Relaxed crystal structures

CaBiCrO5 (Pbca), relaxed in r2SCAN+U:
{"group": "Pbca", "cell": {"a": 5.453, "b": 15.401, "c": 11.121}, "sites": [["Ca", "8c", 0.0076, 0.0539, 0.1416], ["Bi", "8c", 0.0477, 0.734, 0.1523], ["Cr", "8c", 0.0148, 0.0966, 0.5953], ["O", "8c", 0.0462, 0.1974, 0.6657], ["O", "8c", 0.1357, 0.5295, 0.8141], ["O", "8c", 0.1612, 0.6205, 0.0299], ["O", "8c", 0.2044, 0.5693, 0.5466], ["O", "8c", 0.2391, 0.1545, 0.2675]]}

SrBiVO5 (Pbca), relaxed in r2SCAN+U:
{"group": "Pbca", "cell": {"a": 5.594, "b": 15.885, "c": 11.588}, "sites": [["Sr", "8c", 0.0079, 0.0522, 0.1404], ["Bi", "8c", 0.0501, 0.7348, 0.1581], ["V", "8c", 0.017, 0.1028, 0.5926], ["O", "8c", 0.0494, 0.1954, 0.673], ["O", "8c", 0.11, 0.5264, 0.8274], ["O", "8c", 0.1545, 0.6276, 0.0277], ["O", "8c", 0.2038, 0.5753, 0.55], ["O", "8c", 0.2362, 0.1597, 0.2669]]}
